Relaxed structures from a DFT study of AlCl3 adsorbed on Al/Sc-terminated Al3Sc(111)

They can include metastable forms and reference structures, such as a clean host or a free molecule. Learned potentials proposed many of the starting structures, and made any amorphous part.

A slab (Al49Cl3Sc16), relaxed in rev-vdW-DF2 with the first 32 atoms held:
68
Lattice="11.5808 0 0 -5.7904 10.0292 0 0 0 25" pbc="T T F"
Sc 0 0 6
Al 2.895 0 6
Sc 5.79 0 6
Al 8.686 0 6
Al -1.448 2.507 6
Al 1.448 2.507 6
Al 4.343 2.507 6
Al 7.238 2.507 6
Sc -2.895 5.015 6
Al 0 5.015 6
Sc 2.895 5.015 6
Al 5.79 5.015 6
Al -4.343 7.522 6
Al -1.448 7.522 6
Al 1.448 7.522 6
Al 4.343 7.522 6
Al 1.448 0.836 8.364
Al 4.343 0.836 8.364
Al 7.238 0.836 8.364
Al 10.133 0.836 8.364
Sc 0 3.343 8.364
Al 2.895 3.343 8.364
Sc 5.79 3.343 8.364
Al 8.686 3.343 8.364
Al -1.448 5.85 8.364
Al 1.448 5.85 8.364
Al 4.343 5.85 8.364
Al 7.238 5.85 8.364
Sc -2.895 8.358 8.364
Al 0 8.358 8.364
Sc 2.895 8.358 8.364
Al 5.79 8.358 8.364
Al -0.013 1.693 10.748
Sc 2.907 1.662 10.717
Sc 8.695 1.679 10.696
Al 4.327 4.217 10.731
Sc -0.009 6.687 10.706
Sc 5.777 6.696 10.717
Al -4.348 9.18 10.741
Al 5.814 1.677 10.763
Al -1.415 4.167 10.772
Al 1.433 4.174 10.822
Al 7.201 4.167 10.773
Al -2.901 6.737 10.776
Al 2.875 6.706 10.818
Al -1.455 9.178 10.777
Al 1.446 9.195 10.814
Al 4.291 9.176 10.778
Al 4.41 2.628 12.986
Sc 11.548 0.002 13.067
Sc -2.889 5.031 13.055
Al -3.003 9.949 13.089
Sc 5.718 0.067 13.22
Al -1.435 2.541 13.238
Al 1.407 2.485 13.158
Al 7.272 2.553 13.194
Al -0.04 5.014 13.224
Al 5.834 4.994 13.188
Al 1.428 7.576 13.245
Al 4.304 7.578 13.226
Al 8.646 0.009 13.256
Sc 2.901 5.005 13.288
Al -1.476 7.539 13.257
Al 7.224 7.534 13.276
Al 2.703 2.718 15.427
Cl 4.581 1.306 15.498
Cl 3.283 4.829 15.906
Cl 1.504 1.995 17.026

A slab (Al49Cl3Sc16), relaxed in rev-vdW-DF2 with the first 32 atoms held:
68
Lattice="11.5808 0 0 -5.7904 10.0292 0 0 0 25" pbc="T T F"
Sc 0 0 6
Al 2.895 0 6
Sc 5.79 0 6
Al 8.686 0 6
Al -1.448 2.507 6
Al 1.448 2.507 6
Al 4.343 2.507 6
Al 7.238 2.507 6
Sc -2.895 5.015 6
Al 0 5.015 6
Sc 2.895 5.015 6
Al 5.79 5.015 6
Al -4.343 7.522 6
Al -1.448 7.522 6
Al 1.448 7.522 6
Al 4.343 7.522 6
Al 1.448 0.836 8.364
Al 4.343 0.836 8.364
Al 7.238 0.836 8.364
Al 10.133 0.836 8.364
Sc 0 3.343 8.364
Al 2.895 3.343 8.364
Sc 5.79 3.343 8.364
Al 8.686 3.343 8.364
Al -1.448 5.85 8.364
Al 1.448 5.85 8.364
Al 4.343 5.85 8.364
Al 7.238 5.85 8.364
Sc -2.895 8.358 8.364
Al 0 8.358 8.364
Sc 2.895 8.358 8.364
Al 5.79 8.358 8.364
Sc 2.892 1.671 10.714
Sc 8.685 1.665 10.713
Al 4.348 4.162 10.747
Sc -0.003 6.68 10.716
Sc 5.788 6.699 10.742
Al -4.324 9.192 10.748
Al -0.003 1.706 10.772
Al 5.787 1.699 10.771
Al -1.449 4.17 10.787
Al 1.41 4.157 10.771
Al 7.218 4.171 10.811
Al -2.892 6.692 10.777
Al 2.89 6.712 10.763
Al -1.487 9.169 10.773
Al 1.475 9.17 10.765
Al 4.311 9.18 10.759
Sc 2.897 4.999 13.069
Sc -0.002 10.012 13.057
Sc 5.788 10.007 13.065
Al 7.201 2.449 13.207
Al -1.394 2.483 13.196
Al 4.366 2.51 13.236
Al 0.04 4.954 13.195
Al 5.772 4.971 13.159
Sc 8.686 4.993 13.245
Al 4.281 7.512 13.185
Al -4.283 7.554 13.2
Al -1.46 7.556 13.198
Al -2.9 10.002 13.223
Al 1.441 2.494 13.271
Al 1.457 7.52 13.263
Al 2.888 9.985 13.251
Al 6.696 5.546 15.566
Cl -2.725 5.01 15.842
Cl 6.546 7.7 16.006
Cl 5.51 4.393 16.908

A slab (Al49Cl3Sc16), relaxed in rev-vdW-DF2 with the first 32 atoms held:
68
Lattice="11.5808 0 0 -5.7904 10.0292 0 0 0 25" pbc="T T F"
Sc 0 0 6
Al 2.895 0 6
Sc 5.79 0 6
Al 8.686 0 6
Al -1.448 2.507 6
Al 1.448 2.507 6
Al 4.343 2.507 6
Al 7.238 2.507 6
Sc -2.895 5.015 6
Al 0 5.015 6
Sc 2.895 5.015 6
Al 5.79 5.015 6
Al -4.343 7.522 6
Al -1.448 7.522 6
Al 1.448 7.522 6
Al 4.343 7.522 6
Al 1.448 0.836 8.364
Al 4.343 0.836 8.364
Al 7.238 0.836 8.364
Al 10.133 0.836 8.364
Sc 0 3.343 8.364
Al 2.895 3.343 8.364
Sc 5.79 3.343 8.364
Al 8.686 3.343 8.364
Al -1.448 5.85 8.364
Al 1.448 5.85 8.364
Al 4.343 5.85 8.364
Al 7.238 5.85 8.364
Sc -2.895 8.358 8.364
Al 0 8.358 8.364
Sc 2.895 8.358 8.364
Al 5.79 8.358 8.364
Sc 2.884 1.682 10.699
Sc 8.685 1.665 10.709
Al 1.435 4.163 10.747
Al -2.919 6.662 10.735
Sc 0.001 6.703 10.719
Al 2.907 6.693 10.739
Sc 5.787 6.673 10.717
Al -0.01 1.713 10.777
Al 5.788 1.68 10.82
Al -1.442 4.176 10.818
Al 4.378 4.15 10.771
Al 7.23 4.156 10.814
Al -4.321 9.175 10.765
Al -1.47 9.211 10.764
Al 1.46 9.196 10.775
Al 4.298 9.163 10.777
Al -1.586 7.524 12.989
Sc 2.908 4.985 13.071
Al 1.571 7.474 13.083
Sc 5.77 10.028 13.056
Al -1.435 2.49 13.231
Al 1.421 2.503 13.243
Al 5.753 4.943 13.214
Al 0.029 4.989 13.16
Al -4.352 7.585 13.183
Sc -0.021 9.935 13.213
Al -2.956 10.027 13.181
Al 2.886 9.985 13.248
Al 4.349 2.478 13.257
Al 7.211 2.47 13.257
Sc -2.89 5.028 13.29
Al 4.353 7.504 13.286
Al -0.805 5.989 15.432
Cl -0.504 8.326 15.49
Cl -2.931 5.455 15.906
Cl 0.406 5.322 17.047

A slab (Al49Cl3Sc16), relaxed in rev-vdW-DF2 with the first 32 atoms held:
68
Lattice="11.5808 0 0 -5.7904 10.0292 0 0 0 25" pbc="T T F"
Sc 0 0 6
Al 2.895 0 6
Sc 5.79 0 6
Al 8.686 0 6
Al -1.448 2.507 6
Al 1.448 2.507 6
Al 4.343 2.507 6
Al 7.238 2.507 6
Sc -2.895 5.015 6
Al 0 5.015 6
Sc 2.895 5.015 6
Al 5.79 5.015 6
Al -4.343 7.522 6
Al -1.448 7.522 6
Al 1.448 7.522 6
Al 4.343 7.522 6
Al 1.448 0.836 8.364
Al 4.343 0.836 8.364
Al 7.238 0.836 8.364
Al 10.133 0.836 8.364
Sc 0 3.343 8.364
Al 2.895 3.343 8.364
Sc 5.79 3.343 8.364
Al 8.686 3.343 8.364
Al -1.448 5.85 8.364
Al 1.448 5.85 8.364
Al 4.343 5.85 8.364
Al 7.238 5.85 8.364
Sc -2.895 8.358 8.364
Al 0 8.358 8.364
Sc 2.895 8.358 8.364
Al 5.79 8.358 8.364
Al -0.016 1.696 10.749
Sc 2.905 1.669 10.739
Sc 8.681 1.677 10.709
Sc -0.009 6.695 10.711
Sc 5.782 6.694 10.717
Al 5.799 1.696 10.752
Al -1.43 4.169 10.77
Al 1.428 4.171 10.812
Al 4.34 4.19 10.772
Al 7.194 4.162 10.777
Al -2.903 6.731 10.774
Al 2.884 6.7 10.796
Al -4.331 9.184 10.759
Al -1.473 9.179 10.758
Al 1.465 9.186 10.767
Al 4.303 9.18 10.772
Sc 5.765 0.016 13.074
Sc 11.567 0.011 13.066
Sc 8.67 5.023 13.063
Al -1.443 2.536 13.236
Al 1.404 2.51 13.162
Al 7.225 2.52 13.235
Al 4.397 2.555 13.181
Al -0.069 5.007 13.194
Sc 2.876 5.027 13.248
Al 5.803 4.985 13.188
Al 1.444 7.59 13.195
Al 4.319 7.586 13.207
Al -2.945 9.979 13.171
Al -4.348 7.545 13.263
Al -1.478 7.542 13.266
Al 2.874 10.027 13.251
Al 2.386 3.002 15.564
Cl 2.998 5.139 15.847
Cl 4.165 1.772 15.992
Cl 0.799 2.552 16.91

A slab (Al49Cl3Sc16), relaxed in rev-vdW-DF2 with the first 32 atoms held:
68
Lattice="11.5808 0 0 -5.7904 10.0292 0 0 0 25" pbc="T T F"
Sc 0 0 6
Al 2.895 0 6
Sc 5.79 0 6
Al 8.686 0 6
Al -1.448 2.507 6
Al 1.448 2.507 6
Al 4.343 2.507 6
Al 7.238 2.507 6
Sc -2.895 5.015 6
Al 0 5.015 6
Sc 2.895 5.015 6
Al 5.79 5.015 6
Al -4.343 7.522 6
Al -1.448 7.522 6
Al 1.448 7.522 6
Al 4.343 7.522 6
Al 1.448 0.836 8.364
Al 4.343 0.836 8.364
Al 7.238 0.836 8.364
Al 10.133 0.836 8.364
Sc 0 3.343 8.364
Al 2.895 3.343 8.364
Sc 5.79 3.343 8.364
Al 8.686 3.343 8.364
Al -1.448 5.85 8.364
Al 1.448 5.85 8.364
Al 4.343 5.85 8.364
Al 7.238 5.85 8.364
Sc -2.895 8.358 8.364
Al 0 8.358 8.364
Sc 2.895 8.358 8.364
Al 5.79 8.358 8.364
Sc 2.89 1.674 10.716
Sc 8.682 1.699 10.671
Sc -0.026 6.675 10.671
Sc 5.805 6.678 10.669
Al 1.438 9.198 10.75
Al 0.009 1.689 10.826
Al 5.774 1.691 10.836
Al -1.414 4.159 10.769
Al 1.436 4.161 10.826
Al 4.343 4.164 10.825
Al 7.19 4.158 10.777
Al -2.901 6.737 10.777
Al 2.892 6.687 10.751
Al -4.33 9.2 10.826
Al -1.473 9.197 10.836
Al 4.34 9.195 10.752
Al 8.676 0.036 12.949
Al 1.411 7.51 12.95
Al 4.378 7.5 12.963
Sc 8.68 5.015 13.06
Al -1.44 2.557 13.211
Al 7.229 2.552 13.223
Al -0.04 4.982 13.21
Al 5.812 4.984 13.212
Al -4.306 7.516 13.212
Al -1.492 7.505 13.223
Al 1.432 2.514 13.292
Al 4.352 2.526 13.281
Sc 2.891 5.092 13.345
Al -2.908 10.01 13.281
Sc 5.719 9.991 13.347
Sc 0.064 9.991 13.366
Al 2.894 8.36 15.087
Cl 2.876 6.265 15.943
Cl 1.066 9.414 15.927
Cl 4.699 9.423 15.942
